Relaxed point defects in SiMg26Te27 (R3m)

Each is one defect in a periodic cell, named by the atoms that it adds and removes. Nearby atoms may have rearranged, and its site needn't be the most stable one. Unless it was free, the lattice is the bulk crystal's, which may come from another functional.

Na in place of one Mg atom (Mg25NaSiTe27, charge -1), relaxed in r2SCAN:
54
Lattice="-6.8331 -11.8353 0 -13.6663 0 0 -6.8331 -3.9451 -11.2308" pbc="T T T"
Te -20.465 -11.868 -8.451
Te -15.923 -11.841 -8.494
Te -18.213 -7.919 -8.462
Te -13.668 -7.902 -8.49
Te -15.923 -3.965 -8.463
Te -11.382 -3.982 -8.498
Te -6.808 -3.97 -8.517
Te -11.348 -11.829 -8.448
Te -9.109 -7.949 -8.449
Mg -25.034 -14.479 -7.563
Mg -15.925 -14.489 -7.564
Mg -20.492 -6.602 -7.563
Mg -18.194 -10.532 -7.487
Mg -13.655 -10.532 -7.519
Mg -15.947 -6.591 -7.517
Mg -11.385 -6.6 -7.519
Mg -13.651 -2.669 -7.489
Mg -22.728 -10.562 -7.441
Te -18.201 -10.426 -4.752
Te -6.848 -6.571 -4.778
Te -13.748 -2.72 -4.753
Te -9.038 -2.686 -4.824
Te -4.576 -2.638 -4.777
Te -13.647 -10.528 -4.719
Te -15.947 -6.588 -4.724
Te -11.387 -6.613 -4.72
Te -9.052 -10.566 -4.64
Mg -20.427 -9.169 -3.778
Mg -15.951 -9.21 -3.792
Mg -11.355 -9.241 -3.768
Mg -18.239 -5.262 -3.832
Mg -13.678 -5.276 -3.792
Mg -9.1 -5.237 -3.835
Mg -15.947 -1.415 -3.782
Mg -6.859 -1.359 -3.835
Na -11.392 -1.326 -3.664
Te -11.306 -9.265 -0.962
Te -15.894 -9.205 -0.977
Te -6.721 -9.02 -0.988
Te -13.654 -5.327 -0.979
Te -9.177 -5.207 -1.017
Te -4.602 -5.246 -1.026
Te -2.39 -1.527 -0.993
Te -6.921 -1.303 -1.017
Te -11.55 -1.237 -0.701
Si -6.977 -11.765 -0.056
Mg -9.056 -7.835 -0.063
Mg -6.879 -3.931 -0.066
Mg -4.583 -0.095 -0.066
Mg -16.016 -11.823 -0.006
Mg -13.593 -7.948 -0.021
Mg -18.127 -7.824 -0.022
Mg -15.964 -4.081 -0.023
Mg -11.449 -3.911 -0.005

Na in place of one Mg atom (Mg25NaSiTe27, charge +1), loosely relaxed in r2SCAN:
54
Lattice="-6.8331 -11.8353 0 -13.6663 0 0 -6.8331 -3.9451 -11.2308" pbc="T T T"
Mg -22.787 -15.732 -11.22
Mg -24.998 -11.856 -11.222
Mg -22.743 -7.949 -11.218
Mg -18.282 -7.938 -11.216
Si -20.475 -3.975 -11.184
Te -6.894 -3.929 -8.628
Te -20.517 -11.835 -8.499
Te -15.97 -11.794 -8.499
Te -18.249 -7.865 -8.461
Te -13.69 -7.889 -8.482
Te -15.993 -3.954 -8.463
Te -11.456 -3.959 -8.493
Te -11.421 -11.833 -8.45
Te -9.14 -7.881 -8.446
Mg -16.081 -14.402 -7.607
Mg -20.564 -14.457 -7.51
Mg -25.016 -14.424 -7.47
Mg -22.776 -10.533 -7.524
Mg -18.264 -10.493 -7.514
Mg -13.697 -10.5 -7.508
Mg -20.524 -6.655 -7.464
Mg -15.955 -6.582 -7.512
Mg -11.433 -6.577 -7.507
Te -8.797 -2.824 -4.924
Te -18.175 -10.505 -4.775
Te -13.659 -2.687 -4.77
Te -13.671 -10.531 -4.727
Te -9.11 -10.536 -4.718
Te -6.803 -6.676 -4.655
Te -15.951 -6.58 -4.733
Te -11.396 -6.585 -4.727
Te -4.463 -2.631 -4.66
Mg -22.63 -13.158 -3.833
Mg -13.609 -13.163 -3.823
Mg -20.432 -9.352 -3.834
Mg -15.965 -9.201 -3.838
Mg -11.403 -9.21 -3.821
Mg -18.209 -5.283 -3.772
Mg -13.69 -5.255 -3.838
Mg -9.087 -5.32 -3.821
Na -11.182 -1.436 -3.812
Te -15.957 -9.216 -1.021
Te -11.404 -9.211 -1.018
Te -13.679 -5.268 -1.02
Te -9.136 -5.26 -1.003
Te -4.563 -5.269 -0.96
Te -6.86 -1.318 -1.004
Te -6.834 -9.459 -0.863
Te -2.076 -1.208 -0.86
Te -11.597 -1.216 -0.772
Mg -13.691 -7.893 -0.057
Mg -11.442 -11.791 -0.021
Mg -9.183 -7.893 -0.025
Mg -6.856 -3.948 -0.037

Na in place of one Mg atom (Mg25NaSiTe27, atomic moments summing to 0.5 μB), relaxed in r2SCAN:
54
Lattice="-6.8331 -11.8353 0 -13.6663 0 0 -6.8331 -3.9451 -11.2308" pbc="T T T"
Si -6.852 -3.945 -11.193
Te -20.475 -11.862 -8.464
Te -15.936 -11.821 -8.491
Te -11.376 -11.835 -8.461
Te -18.226 -7.891 -8.47
Te -13.671 -7.899 -8.491
Te -9.116 -7.922 -8.463
Te -15.957 -3.964 -8.468
Te -11.407 -3.98 -8.494
Te -6.843 -3.952 -8.525
Mg -16.005 -14.443 -7.563
Mg -25.018 -14.45 -7.515
Mg -22.742 -10.554 -7.496
Mg -18.216 -10.507 -7.503
Mg -13.662 -10.519 -7.513
Mg -20.507 -6.635 -7.517
Mg -15.942 -6.592 -7.518
Mg -11.398 -6.6 -7.514
Mg -13.686 -2.663 -7.504
Te -18.193 -10.429 -4.765
Te -13.739 -2.723 -4.766
Te -8.978 -2.717 -4.834
Te -9.078 -10.553 -4.691
Te -13.653 -10.527 -4.723
Te -15.949 -6.587 -4.732
Te -11.389 -6.608 -4.724
Te -6.838 -6.607 -4.721
Te -4.541 -2.632 -4.72
Mg -13.672 -13.176 -3.828
Mg -20.443 -9.244 -3.803
Mg -15.947 -9.204 -3.809
Mg -11.37 -9.232 -3.788
Mg -18.225 -5.272 -3.814
Mg -13.681 -5.282 -3.809
Mg -9.106 -5.261 -3.831
Mg -15.891 -1.365 -3.804
Na -11.365 -1.339 -3.754
Te -15.926 -9.207 -0.995
Te -11.358 -9.237 -0.985
Te -13.668 -5.298 -0.995
Te -4.58 -5.259 -1.002
Te -9.15 -5.242 -1.011
Te -6.88 -1.31 -1.009
Te -6.791 -9.266 -0.931
Te -2.209 -1.34 -0.931
Te -11.552 -1.235 -0.751
Mg -6.866 -3.94 -0.056
Mg -15.974 -11.804 -0.003
Mg -18.169 -7.877 -0.023
Mg -13.641 -7.92 -0.026
Mg -9.114 -7.873 -0.043
Mg -15.939 -4.018 -0.025
Mg -11.444 -3.957 -0.004
Mg -4.58 -0.027 -0.045

Na in place of one Mg atom (Mg25NaSiTe27, charge +3), loosely relaxed in r2SCAN:
54
Lattice="-6.8331 -11.8353 0 -13.6663 0 0 -6.8331 -3.9451 -11.2308" pbc="T T T"
Mg -24.924 -11.797 -11.183
Mg -15.957 -11.766 -11.205
Mg -22.739 -8.014 -11.19
Mg -11.451 -3.965 -11.213
Mg -20.29 -11.945 -10.911
Te -18.301 -7.739 -8.686
Te -16.108 -3.955 -8.689
Te -6.926 -3.886 -8.734
Te -13.682 -7.882 -8.509
Te -15.837 -11.768 -8.438
Te -11.275 -11.786 -8.415
Te -9.095 -8.008 -8.422
Te -11.394 -4.067 -8.447
Te -20.221 -11.988 -8.06
Mg -15.983 -6.552 -7.765
Mg -11.405 -14.414 -7.592
Mg -17.996 -10.258 -7.597
Mg -6.892 -6.578 -7.588
Mg -13.777 -2.949 -7.591
Mg -16.111 -14.371 -7.503
Mg -13.561 -10.46 -7.502
Mg -11.388 -6.692 -7.51
Mg -22.596 -10.62 -7.429
Te -16.144 -6.522 -4.886
Te -14.427 -3.605 -4.861
Te -17.734 -9.354 -4.85
Te -7.004 -6.407 -4.782
Te -4.777 -2.565 -4.787
Te -13.372 -10.536 -4.715
Te -11.234 -6.817 -4.722
Te -9.473 -2.421 -4.725
Te -8.656 -10.773 -4.6
Na -19.034 -12.747 -4.496
Mg -13.911 -13.143 -3.845
Mg -9.25 -5.051 -3.837
Mg -4.756 -5.14 -3.783
Mg -11.018 -9.412 -3.71
Mg -20.344 -8.966 -3.727
Mg -16.059 -1.564 -3.739
Mg -15.381 -9.221 -3.47
Mg -13.393 -5.72 -3.504
Te -11.725 -1.118 -1.215
Te -4.56 -5.255 -1.005
Te -9.137 -5.223 -1.041
Te -6.873 -1.313 -1.047
Te -11.282 -9.262 -0.919
Te -6.781 -9.362 -0.84
Te -15.779 -9.146 -0.784
Te -13.638 -5.428 -0.808
Te -2.111 -1.273 -0.849
Mg -16.044 -11.855 -0.21
Mg -11.429 -3.846 -0.211
Si -20.508 -11.826 -0.068
Mg -6.86 -3.93 -0.07

Na in place of one Mg atom (Mg25NaSiTe27, charge +2, atomic moments summing to 0.6 μB), loosely relaxed in r2SCAN:
54
Lattice="-6.8331 -11.8353 0 -13.6663 0 0 -6.8331 -3.9451 -11.2308" pbc="T T T"
Mg -22.779 -15.746 -11.219
Mg -25.007 -11.848 -11.212
Mg -22.755 -7.943 -11.211
Mg -18.27 -7.926 -11.222
Si -20.472 -3.976 -11.187
Te -6.879 -3.937 -8.636
Te -20.532 -11.831 -8.501
Te -15.961 -11.805 -8.497
Te -18.241 -7.851 -8.462
Te -13.68 -7.897 -8.489
Te -15.997 -3.966 -8.46
Te -11.44 -3.965 -8.496
Te -11.42 -11.842 -8.445
Te -9.14 -7.881 -8.445
Mg -20.546 -14.461 -7.588
Mg -16.06 -14.416 -7.616
Mg -18.259 -10.503 -7.602
Mg -25.019 -14.428 -7.474
Mg -22.792 -10.525 -7.533
Mg -13.69 -10.502 -7.52
Mg -20.53 -6.651 -7.479
Mg -15.93 -6.595 -7.529
Mg -11.432 -6.583 -7.519
Te -8.816 -2.812 -4.92
Te -18.204 -10.381 -4.821
Te -13.753 -2.716 -4.812
Te -13.656 -10.555 -4.738
Te -9.126 -10.529 -4.725
Te -6.791 -6.67 -4.666
Te -15.943 -6.59 -4.734
Te -11.374 -6.59 -4.738
Te -4.455 -2.646 -4.663
Mg -22.677 -13.118 -3.778
Mg -20.509 -9.326 -3.769
Mg -15.88 -9.232 -3.77
Mg -11.41 -9.208 -3.807
Mg -13.627 -5.308 -3.775
Mg -9.077 -5.321 -3.805
Na -11.193 -1.422 -3.833
Mg -6.765 -1.347 -3.807
Mg -18.206 -5.285 -3.742
Te -15.959 -9.218 -0.992
Te -11.408 -9.211 -1.017
Te -13.679 -5.261 -0.993
Te -9.137 -5.258 -1
Te -6.859 -1.321 -1.002
Te -4.565 -5.268 -0.949
Te -6.843 -9.453 -0.845
Te -11.596 -1.207 -0.801
Te -2.079 -1.202 -0.848
Mg -13.682 -7.895 -0.057
Mg -11.447 -11.791 -0.024
Mg -9.194 -7.887 -0.025
Mg -6.858 -3.948 -0.041
